Relaxed crystal structures

W5Si3 (I4/mcm), relaxed in PBEsol:
{"group": "I4/mcm", "cell": {"a": 9.597, "c": 4.929}, "sites": [["W", "4b", 0, 0.5, 0.25], ["W", "16k", 0.0752, 0.2241, 0], ["Si", "4a", 0, 0, 0.25], ["Si", "8h", 0.1682, 0.6682, 0]]}
